Relaxed structures: F-43m GaP(110) on Imma MgB7(001)

6 cells of GaP(110) on 2 of MgB7(001), with [001] along [010]; the film is strained by +3.3% and −4.2% in the plane and +1.1% along its normal. The learned potential PET-MAD placed the film on the substrate, for up to three pairs of terminations. DFT then relaxed up to 6 Å on each side of the interface, with the rest of the substrate held and the rest of the film rigid, and the same atoms of each slab alone.

The interface (224 B, 60 Ga, 32 Mg and 60 P atoms), relaxed in r2SCAN+rVV10:
376
Lattice="0 10.416 0 -11.909 0 0 0 0 48" pbc="T T F"
Mg -7.685 2.604 6.518
Mg -1.731 2.604 6.518
B -8.933 0.795 7.121
B -2.979 0.795 7.121
B -8.936 4.412 7.119
B -2.982 4.412 7.119
B -9.781 5.84 7.288
B -3.826 5.84 7.288
B -8.098 5.856 7.287
B -2.143 5.856 7.287
B -9.777 9.782 7.286
B -8.096 9.765 7.287
B -3.823 9.782 7.286
B -2.141 9.765 7.287
Mg -11.844 7.788 7.378
Mg -5.889 7.788 7.378
B -11.89 1.772 7.75
B -5.936 1.772 7.75
B -11.891 3.437 7.75
B -5.936 3.437 7.75
B -10.451 0.854 8.032
B -4.496 0.854 8.032
B -10.453 4.353 8.035
B -4.499 4.353 8.035
B -7.403 0.82 8.052
B -1.449 0.82 8.052
B -7.406 4.387 8.055
B -1.451 4.387 8.055
B -8.942 6.96 8.36
B -2.988 6.96 8.36
B -8.939 8.664 8.36
B -2.985 8.664 8.36
B -8.937 1.749 8.646
B -2.983 1.749 8.646
B -8.937 3.457 8.646
B -2.983 3.457 8.646
B -10.446 6.008 8.872
B -7.423 6.025 8.872
B -4.492 6.008 8.872
B -1.469 6.025 8.872
B -10.446 9.613 8.868
B -7.423 9.598 8.872
B -4.492 9.613 8.868
B -1.469 9.598 8.872
B -5.957 6.729 9.444
B -0.002 6.729 9.444
B -5.957 8.891 9.438
B -0.002 8.891 9.438
B -9.862 0.68 9.775
B -8.004 0.677 9.78
B -3.908 0.68 9.775
B -2.05 0.677 9.78
B -9.86 4.525 9.777
B -8.005 4.53 9.781
B -3.905 4.525 9.777
B -2.051 4.53 9.781
Mg -11.856 2.602 9.895
Mg -5.902 2.602 9.895
B -8.933 6.04 9.921
B -2.979 6.04 9.921
B -8.932 9.583 9.921
B -2.978 9.583 9.921
Mg -10.41 7.813 10.524
Mg -7.452 7.813 10.531
Mg -4.455 7.813 10.524
Mg -1.498 7.813 10.531
B -5.954 6.072 11.113
B 0.001 6.072 11.113
B -5.955 9.551 11.11
B 0 9.551 11.11
B -10.97 0.661 11.212
B -6.895 0.662 11.21
B -5.015 0.661 11.212
B -0.941 0.662 11.21
B -10.969 4.546 11.212
B -6.895 4.545 11.209
B -5.015 4.546 11.212
B -0.94 4.545 11.209
Mg -8.932 2.604 11.436
Mg -2.977 2.604 11.436
B -8.932 6.684 11.599
B -2.977 6.684 11.599
B -8.932 8.94 11.599
B -2.977 8.94 11.599
B -10.438 6.022 12.171
B -7.426 6.022 12.171
B -4.483 6.022 12.171
B -1.471 6.022 12.171
B -10.438 9.601 12.171
B -7.426 9.601 12.171
B -4.483 9.601 12.171
B -1.471 9.601 12.171
B -5.955 1.733 12.335
B 0 1.733 12.335
B -5.955 3.475 12.335
B 0 3.475 12.335
B -5.955 6.941 12.731
B 0 6.941 12.731
B -5.955 8.683 12.731
B 0 8.683 12.731
B -10.438 0.815 12.894
B -7.426 0.815 12.894
B -4.484 0.815 12.894
B -1.471 0.815 12.894
B -10.438 4.394 12.894
B -7.426 4.394 12.894
B -4.483 4.394 12.894
B -1.471 4.394 12.894
B -8.932 1.476 13.467
B -2.977 1.476 13.467
B -8.932 3.732 13.467
B -2.977 3.732 13.467
Mg -8.932 7.812 13.63
Mg -2.977 7.812 13.63
B -10.982 5.874 13.855
B -6.881 5.874 13.855
B -5.027 5.874 13.855
B -0.927 5.874 13.855
B -10.982 9.75 13.855
B -6.881 9.75 13.855
B -5.027 9.75 13.855
B -0.927 9.75 13.855
B -5.955 0.861 13.96
B 0 0.861 13.96
B -5.955 4.347 13.96
B 0 4.347 13.96
Mg -10.42 2.604 14.556
Mg -7.443 2.604 14.556
Mg -4.466 2.604 14.556
Mg -1.489 2.604 14.556
B -8.932 0.861 15.152
B -2.977 0.861 15.152
B -8.932 4.347 15.152
B -2.977 4.347 15.152
B -9.859 5.874 15.257
B -8.005 5.874 15.257
B -3.904 5.874 15.257
B -2.05 5.874 15.257
B -9.859 9.75 15.257
B -8.005 9.75 15.257
B -3.904 9.75 15.257
B -2.05 9.75 15.257
Mg -5.955 7.812 15.482
Mg 0 7.812 15.482
B -5.955 1.476 15.646
B 0 1.476 15.646
B -5.955 3.732 15.646
B 0 3.732 15.646
B -10.403 0.815 16.218
B -7.461 0.815 16.218
B -4.448 0.815 16.218
B -1.506 0.815 16.218
B -10.403 4.394 16.218
B -7.461 4.394 16.218
B -4.448 4.394 16.218
B -1.506 4.394 16.218
B -8.932 6.941 16.381
B -2.977 6.941 16.381
B -8.932 8.683 16.381
B -2.977 8.683 16.381
B -8.932 1.733 16.777
B -2.977 1.733 16.777
B -8.932 3.475 16.777
B -2.977 3.475 16.777
B -10.403 6.022 16.941
B -7.461 6.022 16.941
B -4.448 6.022 16.941
B -1.506 6.022 16.941
B -10.403 9.601 16.941
B -7.461 9.601 16.941
B -4.448 9.601 16.941
B -1.506 9.601 16.941
B -5.955 6.684 17.513
B 0 6.684 17.513
B -5.955 8.94 17.513
B 0 8.94 17.513
Mg -11.823 2.618 17.685
Mg -5.811 2.602 17.682
B -9.86 0.665 17.908
B -7.997 0.659 17.899
B -3.906 0.671 17.889
B -2.048 0.674 17.886
B -9.859 4.54 17.894
B -7.997 4.539 17.883
B -3.897 4.542 17.92
B -2.048 4.545 17.917
B -8.929 6.08 17.978
B -2.98 6.067 18.027
B -8.936 9.562 18.017
B -2.978 9.55 17.991
Mg -10.428 7.829 18.608
Mg -7.424 7.828 18.634
Mg -4.468 7.804 18.616
Mg -1.47 7.806 18.651
B -5.953 6.041 19.196
B -11.908 6.054 19.187
B -5.946 9.584 19.199
B -0.008 9.604 19.204
B -5.001 0.708 19.301
B -0.939 0.724 19.295
Mg -8.752 2.501 19.312
B -10.959 4.526 19.322
B -6.876 4.508 19.293
B -10.967 0.708 19.351
B -6.882 0.692 19.361
Mg -2.832 2.735 19.444
B -5.007 4.514 19.379
B -0.921 4.534 19.398
B -8.93 6.688 19.623
B -2.975 8.949 19.667
B -8.939 8.956 19.717
B -2.981 6.683 19.751
B -10.409 6.026 20.174
B -7.466 5.99 20.19
B -4.442 9.638 20.222
B -1.516 9.658 20.22
B -4.51 6.008 20.321
B -1.469 6.019 20.327
B -10.451 9.632 20.31
B -7.449 9.642 20.298
B -5.931 1.759 20.468
B 0 1.781 20.465
B -11.867 3.494 20.522
B -5.963 3.459 20.478
B -11.882 6.971 20.749
B -6.027 6.94 20.782
B -5.958 8.697 20.777
B -0.053 8.715 20.788
B -7.495 4.33 20.948
B -4.413 0.874 20.978
B -1.536 0.916 20.965
B -10.341 4.415 21.004
B -10.443 0.837 21.079
B -7.417 0.863 21.107
B -4.508 4.391 21.154
B -1.422 4.408 21.176
B -8.914 3.477 21.39
B -2.971 1.705 21.492
B -8.895 1.695 21.579
Mg -9.181 7.764 21.723
B -2.931 3.576 21.773
B -7.044 5.855 21.839
B -10.854 5.993 21.825
Mg -3.406 7.882 21.789
B -5.026 9.79 21.831
B -5.219 5.897 21.948
B -0.748 5.948 21.928
B -11.153 9.776 21.944
B -6.766 9.779 21.896
B -1.024 9.828 21.856
B -5.851 0.882 22.021
B -0.114 0.907 21.999
B -6.117 4.366 22.042
B -11.72 4.495 22.081
Mg -10.61 2.514 22.732
Mg -4.73 2.633 22.998
Ga -8.717 5.716 23.45
P -2.341 9.797 23.5
Ga -8.757 0.722 23.762
P -2.805 4.217 23.79
P -7.23 9.435 23.781
P -10.552 9.6 23.816
Ga -5.083 0.043 23.87
Ga -1.083 5.83 23.944
P -6.54 4.299 24.019
P -10.857 4.539 24.031
Ga -4.639 5.737 23.967
Ga -0.465 0.663 24.08
Ga -2.634 8.478 25.601
Ga -2.78 2.924 25.744
P -8.706 6.759 25.659
Ga -10.599 8.14 25.685
Ga -6.812 8.118 25.727
P -4.676 1.461 25.755
P -8.708 1.806 25.834
Ga -6.604 2.847 25.81
P -0.792 7.062 25.837
P -4.64 7.159 25.762
Ga -10.689 3.097 25.886
P -0.73 1.824 25.998
Ga -8.698 0.396 27.705
P -6.637 4.319 27.673
P -2.774 4.327 27.659
Ga -8.653 5.59 27.692
Ga -0.791 5.636 27.708
Ga -4.695 5.698 27.661
P -10.65 9.489 27.657
P -6.735 9.499 27.665
P -2.709 9.55 27.706
Ga -4.719 0.322 27.778
Ga -0.718 0.359 27.777
P -10.68 4.409 27.782
P -8.681 1.728 29.646
P -4.712 1.728 29.646
P -0.742 1.728 29.646
Ga -10.666 3.015 29.646
Ga -6.697 3.015 29.646
Ga -2.727 3.015 29.646
P -8.681 6.936 29.646
P -4.712 6.936 29.646
P -0.742 6.936 29.646
Ga -10.666 8.223 29.646
Ga -6.697 8.223 29.646
Ga -2.727 8.223 29.646
Ga -8.682 0.411 31.589
Ga -4.712 0.411 31.589
Ga -0.742 0.411 31.589
P -10.666 4.332 31.589
P -6.696 4.332 31.589
P -2.727 4.332 31.589
Ga -8.682 5.619 31.589
Ga -4.712 5.619 31.589
Ga -0.742 5.619 31.589
P -10.666 9.54 31.589
P -6.696 9.54 31.589
P -2.727 9.54 31.589
P -8.681 1.728 33.532
P -4.712 1.728 33.532
P -0.742 1.728 33.532
Ga -10.666 3.015 33.532
Ga -6.697 3.015 33.532
Ga -2.727 3.015 33.532
P -8.681 6.936 33.532
P -4.712 6.936 33.532
P -0.742 6.936 33.532
Ga -10.666 8.223 33.532
Ga -6.697 8.223 33.532
Ga -2.727 8.223 33.532
Ga -8.682 0.411 35.475
Ga -4.712 0.411 35.475
Ga -0.742 0.411 35.475
P -10.666 4.332 35.475
P -6.696 4.332 35.475
P -2.727 4.332 35.475
Ga -8.682 5.619 35.475
Ga -4.712 5.619 35.475
Ga -0.742 5.619 35.475
P -10.666 9.54 35.475
P -6.696 9.54 35.475
P -2.727 9.54 35.475
P -8.682 1.705 37.431
P -4.713 1.705 37.431
P -0.743 1.705 37.431
Ga -10.666 2.998 37.392
Ga -6.696 2.998 37.392
Ga -2.726 2.998 37.392
P -8.682 6.913 37.431
P -4.713 6.913 37.431
P -0.743 6.913 37.431
Ga -10.666 8.206 37.392
Ga -6.696 8.206 37.392
Ga -2.726 8.206 37.392
P -10.667 4.332 39.335
P -6.697 4.332 39.335
P -2.728 4.332 39.335
P -10.667 9.54 39.335
P -6.697 9.54 39.335
P -2.728 9.54 39.335
Ga -8.681 0.414 39.428
Ga -4.711 0.414 39.428
Ga -0.741 0.414 39.428
Ga -8.681 5.622 39.428
Ga -4.711 5.622 39.428
Ga -0.741 5.622 39.428
Ga -10.671 2.646 40.929
Ga -6.701 2.646 40.929
Ga -2.732 2.646 40.929
Ga -10.671 7.854 40.929
Ga -6.701 7.854 40.929
Ga -2.732 7.854 40.929
P -8.686 1.55 41.513
P -4.717 1.55 41.513
P -0.747 1.55 41.513
P -8.686 6.758 41.513
P -4.717 6.758 41.513
P -0.747 6.758 41.513

The strained slab of F-43m GaP(110) alone (60 Ga and 60 P atoms), relaxed in r2SCAN+rVV10:
120
Lattice="0 10.416 0 -11.909 0 0 0 0 32" pbc="T T F"
P -10.629 4.166 7.049
P -6.659 4.166 7.05
P -2.689 4.166 7.049
P -10.629 9.374 7.049
P -6.659 9.374 7.049
P -2.689 9.374 7.049
Ga -8.643 0.053 7.63
Ga -4.674 0.053 7.63
Ga -0.704 0.053 7.63
Ga -8.644 5.261 7.63
Ga -4.674 5.261 7.631
Ga -0.704 5.261 7.63
Ga -10.623 3.032 9.133
Ga -6.653 3.031 9.133
Ga -2.684 3.032 9.133
Ga -10.623 8.239 9.133
Ga -6.653 8.24 9.133
Ga -2.683 8.239 9.133
P -8.639 1.741 9.222
P -4.669 1.741 9.222
P -0.7 1.741 9.222
P -8.639 6.949 9.222
P -4.67 6.949 9.222
P -0.7 6.949 9.222
P -10.623 4.327 11.128
P -6.653 4.327 11.128
P -2.684 4.327 11.128
P -10.623 9.535 11.128
P -6.653 9.535 11.128
P -2.684 9.535 11.128
Ga -8.637 0.411 11.166
Ga -4.667 0.411 11.166
Ga -0.698 0.411 11.166
Ga -8.637 5.619 11.166
Ga -4.667 5.619 11.166
Ga -0.698 5.619 11.166
P -8.638 1.744 13.084
P -4.668 1.744 13.084
P -0.698 1.744 13.084
Ga -10.623 3.031 13.084
Ga -6.653 3.031 13.084
Ga -2.684 3.031 13.084
P -8.638 6.952 13.084
P -4.668 6.952 13.084
P -0.698 6.952 13.084
Ga -10.623 8.239 13.084
Ga -6.653 8.239 13.084
Ga -2.684 8.239 13.084
Ga -8.638 0.427 15.027
Ga -4.668 0.427 15.027
Ga -0.699 0.427 15.027
P -10.622 4.348 15.027
P -6.653 4.348 15.027
P -2.683 4.348 15.027
Ga -8.638 5.635 15.027
Ga -4.668 5.635 15.027
Ga -0.699 5.635 15.027
P -10.622 9.556 15.027
P -6.653 9.556 15.027
P -2.683 9.556 15.027
P -8.638 1.744 16.97
P -4.668 1.744 16.97
P -0.698 1.744 16.97
Ga -10.623 3.031 16.97
Ga -6.653 3.031 16.97
Ga -2.684 3.031 16.97
P -8.638 6.952 16.97
P -4.668 6.952 16.97
P -0.698 6.952 16.97
Ga -10.623 8.239 16.97
Ga -6.653 8.239 16.97
Ga -2.684 8.239 16.97
Ga -8.638 0.427 18.913
Ga -4.668 0.427 18.913
Ga -0.699 0.427 18.913
P -10.622 4.348 18.913
P -6.653 4.348 18.913
P -2.683 4.348 18.913
Ga -8.638 5.635 18.913
Ga -4.668 5.635 18.913
Ga -0.699 5.635 18.913
P -10.622 9.556 18.913
P -6.653 9.556 18.913
P -2.683 9.556 18.913
Ga -10.622 3.014 20.829
Ga -6.652 3.014 20.829
Ga -2.683 3.014 20.829
Ga -10.622 8.222 20.829
Ga -6.652 8.222 20.829
Ga -2.683 8.222 20.829
P -8.639 1.721 20.869
P -4.669 1.721 20.869
P -0.699 1.721 20.869
P -8.639 6.929 20.869
P -4.669 6.929 20.869
P -0.699 6.929 20.869
P -10.623 4.348 22.772
P -6.654 4.348 22.772
P -2.684 4.348 22.772
P -10.623 9.556 22.772
P -6.654 9.556 22.772
P -2.684 9.556 22.772
Ga -8.637 0.43 22.866
Ga -4.667 0.43 22.866
Ga -0.698 0.43 22.866
Ga -8.637 5.638 22.866
Ga -4.667 5.638 22.866
Ga -0.698 5.638 22.866
Ga -10.627 2.662 24.367
Ga -6.657 2.662 24.367
Ga -2.688 2.662 24.367
Ga -10.627 7.87 24.367
Ga -6.657 7.87 24.367
Ga -2.688 7.87 24.367
P -8.643 1.566 24.951
P -4.673 1.566 24.951
P -0.703 1.566 24.951
P -8.643 6.774 24.951
P -4.673 6.774 24.951
P -0.703 6.774 24.951
